Relaxed structures from a DFT study of the aqueous cleavage of the Ge-Si bond of Ge(GeH3)2(OH)-SiH3 (a cluster model of SiGe) by F⁻; 3 further explicit waters

They can include metastable forms and fragments. Learned potentials proposed many of the starting structures.

The reactants' complex (1 F, 3 Ge, 16 H, 4 O and 1 Si atoms, charge -1, singlet), relaxed in B3LYP-D4 in a continuum of water:
25
pbc="F F F"
O 0.162 1.52 -0.237
Ge -0.626 0.035 -0.978
Ge -0.846 -1.695 0.742
Ge 0.737 -0.731 -2.865
Si -2.75 0.879 -1.699
F 2.214 0.923 1.217
O 0.836 0.557 3.371
O -1.179 2.121 2.137
O 3.348 -1.194 0.245
H 0.986 1.282 0.281
H 0.518 -2.022 1.379
H -1.816 -1.249 1.856
H -1.404 -2.982 0.097
H 1.217 0.47 -3.706
H -0.1 -1.662 -3.768
H 1.979 -1.518 -2.395
H -2.566 1.97 -2.694
H -3.514 1.415 -0.543
H -3.534 -0.215 -2.329
H 1.402 0.662 2.551
H 0.552 -0.369 3.357
H -0.568 1.588 2.692
H -0.799 1.998 1.236
H 2.902 -0.38 0.611
H 2.848 -1.404 -0.558

The products' complex (1 F, 3 Ge, 16 H, 4 O and 1 Si atoms, charge -1, singlet), relaxed in B3LYP-D4 in a continuum of water:
25
pbc="F F F"
O 0.395 -0.823 -0.986
Ge 1.288 -0.298 0.422
Ge 2.023 2.047 0.313
Ge 0.347 -1.146 2.527
Si -2.552 1.46 0.697
F 2.884 -1.216 0.319
O -0.717 1.075 -2.459
O -1.461 -2.627 -0.515
O 1.655 -1.895 -3.051
H -2.74 0.079 0.195
H 3.522 2.114 -0.051
H 1.22 2.82 -0.752
H 1.817 2.733 1.678
H 1.131 -0.579 3.729
H 0.427 -2.686 2.562
H -1.129 -0.724 2.662
H -3.136 2.427 -0.265
H -3.236 1.602 2.007
H -1.108 1.743 0.871
H -0.363 1.909 -2.117
H -0.288 0.372 -1.883
H -0.753 -1.929 -0.683
H -2.204 -2.129 -0.145
H 1.777 -2.83 -2.828
H 1.202 -1.499 -2.246

An intermediate (1 F, 3 Ge, 16 H, 4 O and 1 Si atoms, charge -1, singlet), relaxed in B3LYP-D4 in a continuum of water:
25
pbc="F F F"
O 0.188 0.252 -0.597
Ge -1.166 0.327 0.605
Ge -1.371 -1.906 1.581
Ge -1.107 2.406 1.898
Si 1.179 3.276 -1.278
F -2.613 0.505 -0.489
O 2.117 -1.562 0.109
O -0.303 -1.551 -2.691
O 0.935 -3.657 -1.218
H 0.535 1.19 -0.838
H -0.09 -2.208 2.378
H -2.589 -1.926 2.521
H -1.555 -2.938 0.456
H -1.467 3.593 0.989
H 0.302 2.583 2.486
H -2.137 2.292 3.039
H 0.145 4.222 -1.883
H 1.642 4.195 -0.152
H 2.313 3.58 -2.255
H 1.457 -0.859 -0.118
H 2.045 -1.663 1.071
H -0.157 -0.855 -2.013
H 0.085 -2.35 -2.276
H 0.226 -3.983 -0.644
H 1.388 -2.962 -0.68
